Relaxed crystal structures

K2Ti2O5 (Pbam), relaxed in r2SCAN:
{"group": "Pbam", "cell": {"a": 5.934, "b": 11.532, "c": 3.624}, "sites": [["K", "4g", 0.2841, 0.1209, 0], ["Ti", "4h", 0.3238, 0.3619, 0.5], ["O", "2b", 0, 0, 0.5], ["O", "4g", 0.2329, 0.3879, 0], ["O", "4h", 0.9668, 0.7536, 0.5]]}

Tl2Ti2O5 (Pbam), relaxed in r2SCAN:
{"group": "Pbam", "cell": {"a": 6.151, "b": 11.791, "c": 3.711}, "sites": [["Tl", "4g", 0.3253, 0.1142, 0], ["Ti", "4h", 0.3741, 0.354, 0.5], ["O", "2b", 0, 0, 0.5], ["O", "4g", 0.3035, 0.364, 0], ["O", "4h", 0.8979, 0.7607, 0.5]]}

K2V2O5 (Pbam), relaxed in r2SCAN:
{"group": "Pbam", "cell": {"a": 6.511, "b": 12.955, "c": 3.258}, "sites": [["K", "4g", 0.2852, 0.1474, 0], ["V", "4h", 0.3207, 0.3952, 0.5], ["O", "2b", 0, 0, 0.5], ["O", "4g", 0.1876, 0.4101, 0], ["O", "4h", 1.0398, 0.7865, 0.5]]}

Na2Si2O5 (Pbam), relaxed in r2SCAN:
{"group": "Pbam", "cell": {"a": 5.592, "b": 14.158, "c": 2.853}, "sites": [["Na", "4g", 0.3577, 0.2011, 0], ["Si", "4h", 0.3686, 0.3984, 0.5], ["O", "2b", 0, 0, 0.5], ["O", "4g", 0.2056, 0.3966, 0], ["O", "4h", -0.0427, 0.8107, 0.5]]}

Pb2Al2O5 (Pbam), relaxed in r2SCAN:
{"group": "Pbam", "cell": {"a": 5.568, "b": 14.446, "c": 3.237}, "sites": [["Pb", "4g", 0.2167, 0.08, 0], ["Al", "4h", 0.2955, 0.3107, 0.5], ["O", "2b", 0, 0, 0.5], ["O", "4g", 0.258, 0.3616, 0], ["O", "4h", 0.8868, 0.7901, 0.5]]}

Sr2Al2O5 (Pbam), relaxed in r2SCAN:
{"group": "Pbam", "cell": {"a": 5.464, "b": 10.757, "c": 3.655}, "sites": [["Sr", "4g", 0.236, 0.1277, 0], ["Al", "4h", 0.2747, 0.3639, 0.5], ["O", "2b", 0, 0, 0.5], ["O", "4g", 0.2132, 0.3945, 0], ["O", "4h", 1.0057, 0.7395, 0.5]]}

Rb2Ti2O5 (Pbam), relaxed in r2SCAN:
{"group": "Pbam", "cell": {"a": 6.134, "b": 11.76, "c": 3.69}, "sites": [["Rb", "4g", 0.3103, 0.1141, 0], ["Ti", "4h", 0.3528, 0.3571, 0.5], ["O", "2b", 0, 0, 0.5], ["O", "4g", 0.2713, 0.3757, 0], ["O", "4h", 0.936, 0.7557, 0.5]]}

K2Ti2O5 (C2/m), relaxed in r2SCAN:
{"group": "C2/m", "cell": {"a": 11.328, "b": 3.828, "c": 8.338, "beta": 121.4}, "sites": [["K", "4i", 0.5835, 0, 0.3114], ["Ti", "4i", 0.1893, 0, 0.0829], ["O", "2a", 0, 0, 0], ["O", "4i", 0.2737, 0, 0.3222], ["O", "4i", 0.3186, 0, 0.9892]]}
